Relaxed structures: Cm AlGa3N4(010) [wurtzite (11-20)] on 4H SiC(11-20)

1 cell of AlGa3N4(010) on 1 of SiC(11-20), with [001] along [1-100]; the film is strained by −2.1% and −2.8% in the plane and +1.8% along its normal. The learned potential PET-MAD placed the film on the substrate, for up to three pairs of terminations. DFT then relaxed up to 6 Å on each side of the interface, with the rest of the substrate held and the rest of the film rigid, and the same atoms of each slab alone.

The strained slab of Cm AlGa3N4(010) [wurtzite (11-20)] alone (12 Al, 36 Ga and 48 N atoms), relaxed in r2SCAN+rVV10:
96
Lattice="5.3243 0 0 0 10.0628 0 0 0 32" pbc="T T F"
N 3.04 1.974 7.12
N 3.016 7.086 7.08
N 4.892 9.581 7.142
N 4.917 4.563 7.195
Ga 4.699 2.753 7.323
Ga 3.223 5.283 7.336
Ga 4.723 7.773 7.322
Al 3.252 0.221 7.366
Ga 0.44 0.117 8.73
Ga 2.209 2.626 8.713
Al 0.433 5.143 8.744
Ga 2.198 7.677 8.713
N 0.404 2.032 8.759
N 2.192 4.551 8.767
N 0.407 7.018 8.757
N 2.27 9.606 8.787
Al 3.097 0.12 10.395
N 3.067 1.996 10.363
Ga 4.87 2.655 10.381
N 4.936 4.589 10.379
Ga 3.092 5.156 10.386
N 3.057 7.076 10.358
Ga 4.878 7.666 10.384
N 4.87 9.59 10.374
Ga 0.424 0.123 11.979
N 0.408 2.041 11.979
Ga 2.225 2.629 11.972
N 2.198 4.554 11.98
Al 0.429 5.149 11.979
N 0.414 7.024 11.979
Ga 2.215 7.683 11.975
N 2.267 9.617 11.987
Al 3.088 0.122 13.584
N 3.078 2 13.585
Ga 4.881 2.653 13.584
N 4.934 4.588 13.584
Ga 3.085 5.146 13.585
N 3.07 7.071 13.584
Ga 4.886 7.662 13.585
N 4.856 9.589 13.585
Ga 0.423 0.115 15.193
N 0.408 2.039 15.193
Ga 2.224 2.631 15.194
N 2.194 4.558 15.194
Al 0.426 5.154 15.193
N 0.415 7.032 15.194
Ga 2.219 7.685 15.193
N 2.272 9.619 15.193
Al 3.088 0.122 16.802
N 3.078 2 16.803
Ga 4.881 2.653 16.802
N 4.934 4.588 16.802
Ga 3.085 5.146 16.802
N 3.07 7.071 16.802
Ga 4.886 7.662 16.803
N 4.856 9.589 16.803
Ga 0.423 0.115 18.411
N 0.408 2.039 18.411
Ga 2.224 2.631 18.412
N 2.194 4.558 18.412
Al 0.426 5.154 18.411
N 0.415 7.032 18.412
Ga 2.219 7.685 18.411
N 2.272 9.619 18.411
Al 3.088 0.122 20.02
N 3.078 2 20.02
Ga 4.881 2.653 20.02
N 4.934 4.588 20.02
Ga 3.085 5.146 20.02
N 3.07 7.071 20.02
Ga 4.886 7.662 20.02
N 4.856 9.589 20.02
Ga 0.429 0.124 21.605
N 0.395 2.047 21.642
Ga 2.216 2.638 21.61
N 2.204 4.564 21.63
Al 0.434 5.157 21.606
N 0.404 7.033 21.635
Ga 2.209 7.687 21.61
N 2.274 9.624 21.623
Al 3.1 0.111 23.249
N 3.066 1.985 23.24
N 4.929 4.578 23.213
N 3.067 7.067 23.234
N 4.858 9.589 23.229
Ga 4.858 2.651 23.28
Ga 3.098 5.152 23.269
Ga 4.87 7.661 23.28
Ga 0.577 0.255 24.644
Al 0.586 5.256 24.625
Ga 2.054 2.749 24.657
Ga 2.031 7.786 24.659
N 2.269 9.593 24.803
N 0.351 2.054 24.914
N 2.226 4.552 24.86
N 0.376 7.006 24.874
